Relaxed structures: amorphous As26Ge16Se58

A learned potential made each cell by melting and quenching, and DFT then relaxed it at 0 K.

A cell of the glass, with its volume free (As26Ge16Se58), relaxed in r2SCAN+rVV10:
100
Lattice="14.296 0 0 0 14.296 0 0 0 14.296" pbc="T T T"
Se 7.628 11.956 0.34
Ge 6.947 14.241 0.355
Se 3.265 13.479 1.616
Se 14.224 4.689 1.717
Se 1.995 7.749 1.735
As 4.149 8.807 1.653
Ge 10.471 8.204 1.792
Se 3.223 3.003 1.876
As 7.835 5.648 2.095
Se 0.762 10.866 2.112
Se 11.991 4.112 2.165
Se 10.822 10.535 2.179
Se 12.745 7.848 2.307
Ge 8.964 12.005 2.274
Se 10.022 14.13 2.317
Se 14.073 0.84 2.354
Se 6.574 0.987 2.485
Ge 0.991 2.826 2.746
Ge 4.202 0.995 2.783
Se 5.598 5.903 2.899
Ge 1.95 12.511 3.343
Se 8.947 7.357 3.407
As 6.922 4.184 3.917
Se 7.613 11.517 4.176
Se 12.872 12.528 4.364
As 0.387 14.105 4.461
Se 9.661 2.564 4.619
Ge 9.682 0.158 4.655
As 12.229 8.034 4.682
Se 3.602 11.492 4.711
Se 3.965 0.955 5.142
Se 1.045 3.149 5.107
Se 2.845 6.543 5.055
As 3.453 3.356 5.153
Se 12.991 5.819 5.313
As 7.416 13.625 5.291
Se 0.007 9.119 5.361
Se 7.594 5.272 5.995
Ge 0.665 6.931 5.973
As 11.507 13.464 6.149
Se 12.622 1.265 6.456
Ge 8.788 3.344 6.689
Se 8.964 9.16 6.915
Ge 2.863 11.707 6.963
Ge 3.242 5.926 7.337
Se 8.468 12.658 7.303
Se 3.646 3.575 7.539
Se 0.973 12.947 7.59
Se 7.098 1.989 7.726
Se 2.378 9.495 7.706
As 10.776 10.353 8.004
Se 5.956 10.58 7.996
Se 10.498 4.134 8.112
As 9.781 7.265 8.132
Se 11.994 8.247 8.125
Se 1.071 6.35 8.241
Se 4.669 12.536 8.265
As 5.16 7.005 8.435
Ge 11.623 2.077 8.469
Ge 8.268 0.202 8.768
As 4.295 9.259 9.149
Se 13.708 2.634 9.404
As 0.429 11.291 9.491
Se 10.254 0.794 9.918
Se 12.911 12.948 9.892
Se 3.803 1.314 10.217
Se 9.737 10.375 10.219
Se 4.257 6.159 10.51
As 9.692 8.003 10.545
Se 7.104 13.475 10.528
Ge 1.539 0.068 10.615
As 7.258 7.741 10.849
As 5.754 4.316 10.91
Se 2.086 11.866 11.094
Se 12.161 5.724 11.23
Se 1.479 4.476 11.393
Ge 13.501 3.764 11.472
Se 13.133 9.617 11.662
As 6.531 1.183 11.752
Se 7.682 5.53 11.781
Ge 2.844 2.578 11.967
As 11.85 13.139 12.009
Se 1.623 7.848 12.325
As 4.567 8.907 12.509
Se 7.017 9.282 12.663
As 11.545 10.879 12.946
Se 1.533 0.967 13.028
Se 4.689 3.783 13.035
Se 5.07 14.245 13.211
Se 12.732 2.45 13.29
Se 8.389 1.323 13.424
As 12.142 6.128 13.623
As 0.132 9.142 13.641
Se 10.044 7.361 13.888
As 1.252 11.434 14.038
Se 13.103 12.495 14.011
As 2.432 6.32 14.127
As 11.084 3.951 14.217
As 4.814 7.093 14.196
Se 3.916 10.542 14.217

A cell of the glass, with its volume free (As26Ge16Se58), relaxed in r2SCAN+rVV10:
100
Lattice="14.3115 0 0 0 14.3115 0 0 0 14.3115" pbc="T T T"
Se 1.774 11.785 0.341
Se 13.472 14.167 0.281
Se 0.533 3.08 0.561
Se 10.997 7.917 0.553
Se 7.587 3.367 0.901
As 12.477 3.495 0.944
Se 3.586 4.848 0.962
As 1.222 5.229 1.33
Se 7.537 7.878 1.535
Ge 12.271 1.278 1.752
As 12.41 11.021 1.835
As 0.075 12.571 1.827
Se 10.103 0.614 2.368
Se 8.561 11.452 2.368
Se 5.981 13.977 2.423
Se 2.646 1.355 2.582
Se 13.501 9.079 2.742
As 9.056 9.063 3.019
Se 4.565 10.045 2.953
As 10.605 3.597 3.189
Ge 6.001 8.186 3.315
Se 11.035 5.972 3.719
Se 4.899 6.122 3.746
Ge 10.369 12.831 3.826
Ge 4.289 0.273 3.945
Ge 7.018 12.499 3.989
Se 13.345 0.965 4.092
As 1.113 2.39 4.099
Se 8.526 3.025 4.343
As 1.959 8.094 4.302
As 0.52 10.149 4.494
Se 7.583 8.835 4.97
As 5.227 11.086 5.036
Se 3.387 12.646 4.987
As 12.233 2.976 5.07
As 8.007 5.228 5.075
Se 0.09 6.657 5.052
Se 5.412 1.753 5.492
Se 8.563 13.427 5.469
As 11.14 9.022 5.552
As 10.285 5.481 5.974
Ge 4.327 6.376 6.038
Ge 13.543 8.657 5.982
Se 1.603 1.383 6.24
Se 2.61 4.748 6.209
Se 3.176 8.42 6.383
Se 11.058 1.678 6.715
Ge 3.589 2.634 6.695
Se 11.049 11.057 6.795
As 7.202 4.248 7.165
Se 10.257 7.542 7.221
Se 6.17 6.461 7.557
Se 0.101 12.642 7.561
Se 12.975 4.773 8.055
Se 13.933 8.823 8.336
Ge 12.913 10.954 8.269
Ge 11.099 3.325 8.446
Se 3.162 13.753 8.534
Se 9.043 4.608 8.813
Se 4.87 10.554 8.774
Se 6.931 13.906 8.788
Se 4.261 2.72 8.959
As 1.718 12.005 9.252
Se 0.693 2.086 9.717
Se 8.607 10.852 9.743
Ge 5.013 12.802 9.693
As 2.318 3.89 9.818
Se 3.774 7.176 10.241
Se 13.353 5.352 10.287
Se 7.211 8.064 10.397
Se 12.335 11.785 10.403
Se 11.421 2.234 10.547
As 5.904 6.031 10.461
As 8.446 13.156 10.457
Ge 5.081 9.165 10.673
Se 11.053 8.13 11.082
Ge 10.512 10.431 11.061
As 13.526 3.137 11.292
Se 1.233 13.223 11.314
Se 7.203 2.579 11.637
Se 1.248 9.442 11.826
Se 4.755 13.652 11.968
Se 3.098 3.292 12.051
Ge 6.927 12.826 12.446
Se 9.857 5.292 12.557
As 0.286 11.535 12.708
As 4.407 10.375 12.766
As 9.506 7.647 12.894
As 3.43 5.476 12.964
Se 6.024 6.056 12.99
Ge 7.731 4.35 13.084
Se 10.311 11.243 13.297
Se 6.7 10.643 13.438
Se 0.767 6.326 13.473
Ge 6.663 1.638 13.817
As 12.173 9.839 13.953
Se 8.143 14.08 14.045
As 1.494 8.627 14.079
Se 4.473 1.154 14.211
Se 3.949 8.433 14.167

A cell of the glass, with its volume free (As26Ge16Se58), relaxed in r2SCAN+rVV10:
100
Lattice="14.4632 0 0 0 14.4632 0 0 0 14.4632" pbc="T T T"
Se 7.556 14.259 0.119
Ge 6.601 6.963 0.463
Se 13.625 4.568 0.618
As 10.319 12.357 0.682
Se 11.23 8.63 0.764
Se 4.277 11.253 0.937
Se 1.059 9.163 0.961
Ge 0.714 0.217 1.24
As 4.305 7.127 1.403
As 11.627 5.372 1.604
Ge 8.155 4.016 1.672
Se 1.975 2.136 1.828
Se 10.431 3.24 1.759
Se 13.022 0.89 1.931
Se 8.859 10.991 1.989
Se 8.195 6.326 2.147
Ge 14.208 2.953 2.258
Se 1.181 12.68 2.444
As 3.593 12.858 2.602
Se 4.546 5.111 2.667
Ge 11.917 8.85 3.071
Se 7.267 2.386 3.197
Se 12.59 11.173 3.174
Se 13.812 7.431 3.497
As 8.91 12.751 3.597
Se 6.409 9.321 3.859
As 2.554 5.542 3.973
As 12.236 5.68 4.049
Se 6.565 13.239 3.971
As 9.469 1.998 4.154
Se 10.261 7.959 4.344
Se 13.824 3.784 4.405
Se 3.336 11.526 4.65
Se 2.857 7.789 4.754
Ge 5.689 11.29 4.959
Se 12.028 14.144 5.208
Ge 11.668 11.774 5.28
Ge 5.124 8.066 5.42
Se 6.528 6.159 5.54
Se 9.663 3.995 5.578
Se 9.339 11.451 5.598
Se 2.992 4.133 5.872
As 2.024 14.416 6.145
Se 8.608 0.607 6.297
Ge 5.049 4.877 6.824
Se 12.95 10.62 6.88
Se 5.977 2.705 6.964
Se 4.212 14.092 7.024
As 11.906 7.326 7.067
As 10.949 0.486 7.241
Ge 8.32 2.844 7.186
Se 6.277 11.069 7.252
Se 0.828 12.764 7.407
Se 1.053 1.723 7.548
As 4.804 9.201 7.63
Se 12.691 3.579 7.763
As 11.133 9.464 7.935
As 13.791 0.116 8.01
Se 9.885 6.362 8.006
Se 10.388 13.069 8.629
As 6.446 7.669 8.678
Se 0.798 5.588 8.817
Se 4.637 6.035 8.87
Ge 10.889 4.475 9.005
Se 0.26 9.091 9.11
Ge 4.272 0.169 9.322
Se 9.119 2.935 9.402
As 12.559 8.052 9.387
Se 6.6 14.167 9.469
As 3.78 2.577 9.693
As 13.918 3.86 9.861
As 1.472 7.38 10.275
Se 13.598 0.39 10.402
Ge 11.686 13.448 10.651
Se 5.982 8.643 10.835
Se 3.037 13.26 10.847
Se 12.865 11.395 10.921
Se 5.759 2.988 10.955
Se 12.001 4.845 11.044
Se 9.457 10.118 11.145
As 6.985 0.986 11.438
Se 2.1 2.522 11.388
Ge 8.024 8.459 12.055
As 11.66 9.683 12.084
Se 8.892 6.265 12.189
Se 0.075 7.014 12.214
Ge 2.511 0.46 12.462
Se 2.955 9.731 12.458
Se 10.565 14.456 12.476
As 6.674 5.527 12.913
As 5.773 13.851 12.986
As 8.89 12.812 13.188
Se 0.425 14.283 13.382
Ge 1.814 7.96 13.535
Se 3.198 6.098 13.981
Se 4.183 0.779 14.133
Se 7.09 3.495 14.075
Se 7.191 9.152 14.172
As 12.024 10.681 14.345
As 2.109 11.078 14.328

A cell of the glass, with its volume free (As26Ge16Se58), relaxed in r2SCAN+rVV10:
100
Lattice="14.3451 0 0 0 14.3451 0 0 0 14.3451" pbc="T T T"
Se 13.679 11.608 0.079
As 13.795 9.222 0.189
Se 6.494 2.284 0.351
Ge 10.656 8.01 0.519
Se 10.467 2.539 0.588
As 5.675 5.711 0.585
Se 2.976 1.019 0.926
As 8.586 5.264 1.426
As 0.819 0.124 1.548
Se 14.122 2.298 1.502
Se 1.437 8.93 1.501
Se 3.2 11.795 1.533
As 11.005 4.685 1.643
Se 8.589 7.679 1.662
As 4.131 4.21 1.843
Se 12.235 8.985 2
Se 8.244 13.345 2.108
Ge 11.968 1.572 2.159
Se 8.616 11.043 2.391
Se 12.018 13.521 2.478
Se 2.925 6.11 2.591
As 3.721 13.867 2.693
As 1.564 10.855 3
Se 8.257 4.458 3.657
Se 1.613 14.141 3.853
Se 13.818 4.565 3.976
As 5.842 4.754 4.054
Se 5.731 7.063 4.065
Se 10.849 7.049 4.345
Se 3.123 9.488 4.271
Ge 7.501 13.616 4.332
Se 11.181 2.182 4.371
Ge 1.709 5.187 4.448
Ge 10.209 10.873 4.357
Se 6.417 1.346 4.724
Ge 11.435 14.211 4.676
Se 5.935 11.888 4.798
Ge 8.239 6.967 4.886
Se 3.04 3.303 5.047
Ge 12.665 6.08 5.43
As 14.07 8.037 5.641
Se 9.487 13.094 5.666
Se 8.822 9.484 6.005
Se 1.739 6.799 6.203
As 14.002 11.688 6.15
Se 13.077 13.904 6.351
As 7.713 2.377 6.492
Ge 3.352 10.295 6.479
As 6.231 4.399 6.599
Ge 6.849 10.644 6.624
Se 3.237 12.647 6.732
Se 14.21 2.798 7.055
Se 7.938 5.923 7.128
Se 5.239 9.018 7.157
Ge 2.165 3.298 7.266
Se 12.208 10.564 7.323
Se 12.136 5.155 7.568
As 13.188 8.433 7.938
As 10.973 7.214 8.074
As 1.249 12.162 8.074
Se 1.758 9.81 8.183
Se 6.561 1.283 8.335
Se 2.926 5.289 8.417
Se 7.005 12.222 8.425
Se 2.689 1.37 8.551
As 10.515 1.004 8.881
As 0.33 1.573 9.115
Se 10.321 13.013 9.416
Se 8.8 9.367 9.557
As 12.693 13.094 9.805
Ge 8.33 1.658 9.909
Se 8.193 4.009 10.152
Se 4.221 4.303 10.152
Se 11.361 6.766 10.452
As 7.434 11.109 10.549
Se 13.319 10.919 10.614
As 3.742 11.555 10.653
Se 0.221 3.32 10.798
Se 11.726 1.884 10.868
Se 5.41 9.857 11.022
Ge 2.206 4.477 11.369
Ge 9.602 8.046 11.372
Se 4.547 1.023 11.475
Se 1.47 6.732 11.505
Se 8.365 0.314 11.87
As 12.413 14.229 11.998
Se 0.571 14.218 12.123
Se 7.695 6.837 12.179
Ge 0.389 11.827 12.319
Se 2.352 10.475 12.353
As 8.393 4.569 12.518
As 3.743 13.272 12.51
Ge 6.299 0.635 12.981
As 5.998 4.026 13.103
Se 10.445 9.522 13.05
Se 2.37 4.072 13.747
Se 4.316 7.299 13.776
As 2.024 6.472 13.855
Se 5.71 12.855 13.867
Se 11.574 5.972 14.016

A cell of the glass, with its volume free (As26Ge16Se58), relaxed in r2SCAN+rVV10:
100
Lattice="14.3473 0 0 0 14.3473 0 0 0 14.3473" pbc="T T T"
As 4.621 1.811 0.128
Se 11.563 8.046 0.189
Se 2.244 9.532 0.332
Se 1.277 2.906 0.444
Se 9.725 2.559 0.6
As 3.437 7.423 0.592
Ge 13.875 13.298 0.561
Se 13.088 11.062 0.655
Se 6.302 5.315 0.85
Ge 13.222 6.524 0.951
Se 5.392 11.859 1.084
Se 12.438 4.383 1.425
Ge 1.753 0.811 1.481
Ge 5.488 3.314 1.889
As 8.335 6.032 1.865
Se 9.695 10.973 1.971
As 8.278 12.932 2.016
Se 13.968 0.371 2.459
Ge 8.985 3.748 2.55
Se 0.579 7.119 2.458
Se 3.516 0.29 2.997
Se 3.926 7.504 2.977
As 5.786 10.309 2.973
Se 7.2 2.273 3.163
Se 3.736 4.151 3.283
Se 11.5 7.845 3.546
As 3.424 9.81 3.48
Se 9.762 14.143 3.568
Ge 10.508 11.933 3.997
Se 7.908 6.824 4.128
Se 10.49 3.967 4.426
Ge 3.246 2.138 4.465
Ge 13.678 7.413 4.453
Se 12.852 11.929 4.478
Se 5.909 12.103 4.622
Ge 10.143 6.302 4.799
Se 0.965 2.073 5.239
Se 9.224 10.547 5.412
Se 0.49 9.16 5.577
As 1.134 14.021 5.632
Se 13.869 5.446 5.742
Se 4.016 9.112 5.722
Se 4.865 1.681 6.086
As 13.002 13.564 6.254
Se 7.871 2.186 6.641
Se 3.619 5.232 6.556
As 5.294 10.927 6.632
Se 10.546 7.169 6.978
Se 6.823 9.068 7.187
Se 10.066 1.583 7.324
As 9.929 11.807 7.289
Ge 12.593 6.158 7.612
Ge 1.174 8.235 7.705
Se 2.188 14.077 7.773
Ge 4.19 3.254 7.937
Se 13.455 11.897 7.943
As 7.834 13.118 7.892
Se 7.576 5.767 8.018
As 2.284 6.091 8.34
As 6.987 3.444 8.481
Se 12.42 4.067 8.7
Se 2.34 10.155 8.672
As 0.548 0.974 9.003
Se 13.511 7.894 8.977
Se 10.113 10.212 9.021
As 9.735 14.265 9.024
Ge 7.782 9.854 9.202
As 3.985 7.437 9.549
Se 6.873 11.987 9.76
As 9.089 3.333 9.867
Se 1.651 2.869 10.049
As 12.829 13.062 9.977
Ge 7.078 6.189 10.282
Se 4.85 5.47 10.658
Se 8.71 1.166 10.836
Se 5.132 1.689 10.85
As 13.013 4.898 10.924
Se 0.594 13.854 10.881
Se 7.523 8.388 11.08
As 1.997 10.088 11.116
Se 11.27 6.538 11.222
Se 12.87 10.984 11.214
Se 2.502 7.77 11.407
As 2.846 1.612 11.721
Se 8.143 4.585 11.715
Se 4.122 11.262 11.702
Se 12.012 3.052 12.167
As 12.792 8.003 12.435
As 6.487 1.831 12.85
Se 9.447 11.658 12.908
Ge 11.796 11.897 13.148
Se 6.673 13.782 13.223
Se 0.113 6.444 13.26
As 3.157 3.457 13.377
Se 12.247 14.2 13.411
As 10.928 4.393 13.888
Ge 4.336 10.353 13.888
Se 5.498 8.295 14.016
As 8.935 13.748 14.016
Se 1.825 13.376 14.253

A cell of the glass, with its volume free (As26Ge16Se58), relaxed in r2SCAN+rVV10:
100
Lattice="14.3795 0 0 0 14.3795 0 0 0 14.3795" pbc="T T T"
Se 14.222 2.344 0.049
Se 3.68 8.569 0.099
As 6.94 7.081 0.233
Se 3.639 1.959 0.251
Se 8.439 10.377 0.41
Se 1.644 13.583 0.714
Ge 0.19 11.699 0.827
Se 9.554 2.252 0.998
As 12.244 12.502 0.96
Se 13.382 4.036 1.437
Se 2.816 5.06 1.57
As 8.569 4.365 1.688
Se 10.613 5.671 1.715
Ge 0.19 0.73 1.777
Se 0.484 8.204 1.988
Se 11.517 10.518 2.097
Se 8.933 13.261 2.294
As 9.494 7.717 2.414
Se 5.241 14.25 2.388
As 1.485 10.432 2.475
Se 7.218 6.929 2.671
Se 12.61 14.126 2.708
Ge 0.988 4.033 2.753
Ge 9.005 1.116 2.995
As 2.423 6.853 3.097
As 6.29 10.398 3.061
Ge 6.79 12.823 3.335
Se 1.279 1.847 3.568
Se 7.022 2.219 4.048
Ge 12.581 10.355 4.214
Se 0.415 11.266 4.405
Se 1.039 5.559 4.569
Se 12.698 8.062 4.569
Se 4.355 10.519 4.59
Se 10.468 1.515 4.818
As 9.387 4.952 4.889
Se 7.789 9.705 4.872
Se 3.742 0.226 5.121
Se 11.709 5.044 5.366
Se 4.957 6.938 5.499
Se 7.267 13.138 5.716
Ge 5.97 0.699 5.782
As 8.72 2.749 5.928
Ge 5.741 9.153 5.929
Se 11.213 10.936 6.077
As 6.446 5.44 6.647
Se 8.619 6.471 6.615
Se 14.116 13.165 6.757
As 11.847 8.744 6.878
As 3.833 3.177 7.05
Se 13.258 2.426 7.086
As 2.752 0.932 7.224
Ge 12.065 4.404 7.647
Se 2.742 11.282 7.55
As 5.894 1.977 7.911
Se 13.955 9.156 8.1
Ge 0.433 11.356 8.12
Se 2.522 7.404 8.347
Se 5.925 9.567 8.252
Se 9.811 0.307 8.441
Se 9.937 4.042 8.706
Se 4.447 0.298 8.835
Ge 3.613 9.465 8.774
Se 13.208 5.988 8.887
As 13.095 13.897 8.85
Se 6.286 5.847 9.015
Se 9.666 8.626 8.965
As 14.308 1.657 9.127
Se 2.852 3.827 9.154
Se 8.381 11.66 9.336
Ge 3.964 5.893 9.46
As 7.878 13.973 9.686
Ge 10.521 2.054 9.89
As 10.745 11.646 9.888
Se 0.052 12.418 10.232
Ge 11.144 6.402 10.319
Se 12.705 2.186 10.839
Se 3.235 10.115 11.028
As 10.095 9.587 11.071
Se 12.31 8.495 11.356
Se 9.186 2.134 11.84
Se 5.47 2.419 11.81
Se 3.963 6.102 11.829
Se 10.883 13.106 11.844
Se 6.715 8.679 11.853
Se 3.115 13.965 11.94
As 8.735 14.139 12.025
As 3.143 2.004 12.247
Ge 4.385 8.407 12.191
Se 11.764 5.088 12.516
As 5.417 13.686 12.498
As 7.204 10.941 12.786
Se 0.493 6.615 12.859
Se 0.3 10.405 13.213
As 12.517 7.079 13.429
Se 7.578 4.845 13.936
As 5.851 1.271 14.031
Se 5.32 11.779 13.99
Ge 1.331 8.438 14.054
As 9.194 8.138 14.344
